Relaxed structures from a DFT study of the aqueous equilibrium [Fe(H2O)6]³⁺ + CH3O3S⁻ ⇌ [Fe(CH3O3S)(H2O)5]²⁺ + H2O; ligand, in any protonation state: methanesulfonate

They can include metastable forms and fragments. Learned potentials proposed many of the starting structures.

A dissolved species (1 C, 1 Fe, 13 H, 8 O and 1 S atoms, charge +2, sextet), relaxed in B3LYP-D4 in a continuum of water:
24
pbc="F F F"
Fe -0.68 -0.389 -0.376
O 1.238 -0.231 -0.545
S 2.461 -0.088 0.363
C 2.631 1.647 0.612
O 3.626 -0.59 -0.328
O 2.164 -0.719 1.648
H 1.714 2.02 1.086
H 3.501 1.8 1.265
H 2.789 2.12 -0.366
O -0.414 -1.393 1.377
O -2.733 -0.582 -0.178
O -0.96 0.66 -2.109
O -0.867 1.375 0.692
O -0.748 -2.141 -1.454
H 0.494 -1.26 1.752
H -1.063 -1.275 2.092
H -3.175 -0.098 0.542
H -3.115 -1.477 -0.195
H -1.828 1.068 -2.28
H -0.28 1.304 -2.376
H -1.141 1.309 1.623
H -1.387 2.094 0.293
H -0.849 -2.965 -0.945
H -1.378 -2.19 -2.195

A dissolved species (1 C, 1 Fe, 15 H, 9 O and 1 S atoms, charge +2, sextet), relaxed in B3LYP-D4 in a continuum of water:
27
pbc="F F F"
Fe 0.496 0.352 -0.405
O 0.189 -1.289 0.561
S -0.518 -1.779 1.823
C -2.191 -2.026 1.324
O 0.052 -3.048 2.217
O -0.48 -0.727 2.834
H -2.594 -1.065 0.984
H -2.741 -2.395 2.2
H -2.201 -2.769 0.516
O 2.618 0.534 -0.105
O 0.706 2.092 -1.485
O 1.451 -0.947 -1.887
O 0.849 1.264 1.553
O -1.027 -0.186 -1.904
O -1.425 1.144 0.218
H 3.167 0.807 -0.861
H 2.817 1.141 0.628
H 1.493 2.645 -1.337
H -0.058 2.691 -1.552
H 1.577 -0.539 -2.761
H 2.325 -1.285 -1.625
H 0.606 2.201 1.647
H 0.337 0.76 2.229
H -0.993 0.373 -2.701
H -0.902 -1.097 -2.223
H -2.085 1.112 -0.494
H -1.469 2.034 0.605

A dissolved species (1 C, 1 Fe, 13 H, 8 O and 1 S atoms, charge +2, sextet), relaxed in B3LYP-D4 in a continuum of water:
24
pbc="F F F"
Fe 0.618 0.592 0.118
O -1.187 0.288 -0.473
S -2.393 -0.579 -0.098
C -2.14 -2.085 -0.977
O -2.338 -0.859 1.334
O -3.599 0.057 -0.571
H -2.113 -1.857 -2.05
H -1.192 -2.526 -0.643
H -2.984 -2.746 -0.739
O 1.283 0.809 -1.818
O 0.056 0.148 2.036
O 2.515 1.067 0.793
O 0.247 2.6 0.364
O 1.229 -1.372 -0.071
H 2.062 1.373 -1.968
H 0.626 1.041 -2.498
H -0.818 -0.319 2.07
H 0.682 -0.339 2.6
H 2.601 1.655 1.565
H 3.13 0.325 0.934
H 0.939 3.235 0.106
H -0.593 2.935 0.002
H 1.475 -1.858 0.735
H 1.894 -1.585 -0.75

A dissolved species (1 C, 1 Fe, 13 H, 8 O and 1 S atoms, charge +2, sextet), relaxed in B3LYP-D4 in a continuum of water:
24
pbc="F F F"
Fe 0.192 0.495 0.78
O -0.794 -0.364 -0.647
S -0.338 -1.345 -1.733
C -1.775 -1.594 -2.712
O 0.051 -2.594 -1.098
O 0.695 -0.707 -2.536
H -2.558 -2.023 -2.074
H -2.081 -0.623 -3.124
H -1.499 -2.291 -3.516
O -1.251 0.244 2.218
O 0.946 -1.354 1.29
O 1.767 0.875 -0.514
O 1.391 1.38 2.194
O -0.701 2.299 0.375
H -1.083 -0.396 2.933
H -1.645 1.036 2.625
H 1.87 -1.41 1.59
H 0.801 -2.074 0.637
H 1.629 0.496 -1.413
H 2.028 1.806 -0.629
H 1.237 1.162 3.131
H 2.355 1.403 2.058
H -0.274 3.106 0.71
H -0.962 2.474 -0.547

A dissolved species (1 C, 1 Fe, 13 H, 8 O and 1 S atoms, charge +2, sextet), relaxed in B3LYP-D4 in a continuum of water:
24
pbc="F F F"
Fe 0.468 -0.038 -0.731
O 0.615 -0.314 1.175
S 0.066 0.286 2.47
C -1.413 -0.617 2.787
O -0.284 1.684 2.226
O 1.009 0.051 3.539
H -1.149 -1.676 2.903
H -2.095 -0.471 1.94
H -1.846 -0.218 3.714
O 0.309 0.288 -2.77
O 0.224 1.957 -0.393
O 0.671 -2.042 -1.074
O -1.591 -0.27 -0.741
O 2.5 0.198 -0.978
H -0.546 0.592 -3.123
H 1.002 0.81 -3.211
H -0.341 2.472 -0.994
H -0.049 2.151 0.54
H 0.384 -2.409 -1.929
H 0.388 -2.662 -0.379
H -2.13 0.52 -0.921
H -1.96 -0.992 -1.28
H 2.949 -0.397 -1.604
H 2.82 1.098 -1.166

A dissolved species (1 C, 1 Fe, 13 H, 8 O and 1 S atoms, charge +2, sextet), relaxed in B3LYP-D4 in a continuum of water:
24
pbc="F F F"
Fe 0.453 0.304 -0.669
O 0.65 -0.369 1.133
S -0.05 -0.228 2.484
C -1.259 -1.51 2.493
O -0.736 1.062 2.524
O 0.905 -0.465 3.541
H -0.738 -2.471 2.391
H -1.946 -1.342 1.655
H -1.79 -1.453 3.453
O 0.23 1.046 -2.584
O -0.244 2.064 0.08
O 1.105 -1.497 -1.392
O -1.503 -0.352 -0.841
O 2.376 1.035 -0.741
H -0.46 0.67 -3.158
H 1.022 1.185 -3.132
H -0.914 2.553 -0.43
H -0.572 1.965 1.01
H 0.959 -2.289 -0.844
H 0.904 -1.74 -2.313
H -2.193 0.314 -1.01
H -1.674 -1.096 -1.445
H 2.991 0.616 -1.369
H 2.485 1.998 -0.837

A dissolved species (1 C, 1 Fe, 13 H, 8 O and 1 S atoms, charge +2, sextet), relaxed in B3LYP-D4 in a continuum of water:
24
pbc="F F F"
Fe -0.673 -0.438 -0.3
O 1.236 -0.228 -0.537
S 2.477 -0.057 0.338
C 2.615 1.683 0.58
O 3.635 -0.534 -0.381
O 2.228 -0.689 1.632
H 1.703 2.036 1.076
H 3.498 1.856 1.21
H 2.739 2.156 -0.403
O -0.337 -1.441 1.438
O -2.71 -0.667 -0.014
O -0.993 0.6 -2.033
O -0.858 1.314 0.789
O -0.741 -2.203 -1.354
H 0.578 -1.284 1.787
H -0.969 -1.339 2.171
H -3.254 0.121 0.159
H -3.211 -1.237 -0.623
H -1.872 0.98 -2.206
H -0.33 1.258 -2.308
H -1.195 1.246 1.7
H -1.322 2.06 0.37
H -1.04 -3 -0.881
H -1.203 -2.194 -2.211

A dissolved species (1 C, 1 Fe, 13 H, 8 O and 1 S atoms, charge +2, sextet), relaxed in B3LYP-D4 in a continuum of water:
24
pbc="F F F"
Fe -0.821 0.256 -0.03
O 0.532 -0.642 -1.079
S 2.025 -0.493 -1.369
C 2.819 -1.422 -0.101
O 2.393 0.914 -1.22
O 2.32 -1.088 -2.652
H 3.902 -1.348 -0.27
H 2.483 -2.464 -0.18
H 2.543 -0.99 0.869
O 0.277 0.12 1.72
O -2.257 1.22 1.105
O 0.084 2.042 -0.405
O -2.071 0.541 -1.639
O -1.696 -1.552 0.353
H 0.479 0.943 2.199
H -0.017 -0.529 2.383
H -2.285 1.062 2.065
H -3.177 1.231 0.787
H 1.028 1.928 -0.684
H 0.046 2.742 0.27
H -2.925 0.072 -1.64
H -2.253 1.461 -1.902
H -2.282 -1.651 1.124
H -1.146 -2.353 0.299

A dissolved species with 12 outer waters (1 C, 1 Fe, 37 H, 20 O and 1 S atoms, charge +2, sextet), relaxed in B3LYP-D4 in a continuum of water:
60
pbc="F F F"
Fe -0.639 0.164 -0.2
O -2.177 -0.98 -0.67
S -2.808 -2.109 -1.427
C -1.595 -2.673 -2.576
O -3.117 -3.201 -0.51
O -3.953 -1.604 -2.178
H -1.328 -1.838 -3.234
H -0.721 -3.019 -2.011
H -2.04 -3.497 -3.149
O -0.16 0.492 -2.149
O -1.008 -0.277 1.753
O 0.689 1.59 0.452
O -2.02 1.712 -0.236
O 0.731 -1.322 -0.229
H 0.794 0.674 -2.361
H -0.745 1.083 -2.713
H -1.378 -1.197 1.897
H -0.263 -0.154 2.408
H 0.473 2.497 0.109
H 1.661 1.424 0.294
H -1.612 2.595 -0.427
H -2.771 1.572 -0.874
H 1.443 -1.308 0.481
H 1.179 -1.579 -1.088
O -3.934 1.214 -2.076
H -4.812 1.626 -2.059
H -4.083 0.245 -2.139
O 3.25 0.974 0.059
H 3.22 0.17 0.639
H 3.929 1.559 0.427
O 2.478 0.732 -2.553
H 2.885 0.89 -1.667
H 2.912 1.335 -3.175
O -0.393 3.833 -0.531
H -0.135 4.134 -1.416
H -0.495 4.648 0.025
O 3.986 -3.38 2.36
H 4.918 -3.374 2.091
H 3.625 -4.191 1.966
O 0.982 -0.114 3.525
H 0.736 -0.724 4.269
H 1.168 0.747 3.929
O 1.984 -1.959 -2.479
H 2.77 -2.5 -2.308
H 2.326 -1.055 -2.672
O 2.617 -1.137 1.592
H 3.114 -1.945 1.87
H 2.137 -0.795 2.385
O -0.686 6.044 1.009
H -0.151 6.011 1.818
H -1.598 6.151 1.325
O -1.788 1.918 -3.651
H -2.641 1.754 -3.184
H -1.645 2.875 -3.588
O 0.233 -1.926 5.394
H -0.624 -1.721 5.8
H 0.838 -2.039 6.144
O -2.023 -2.716 2.073
H -2.414 -2.965 1.209
H -1.322 -3.368 2.226
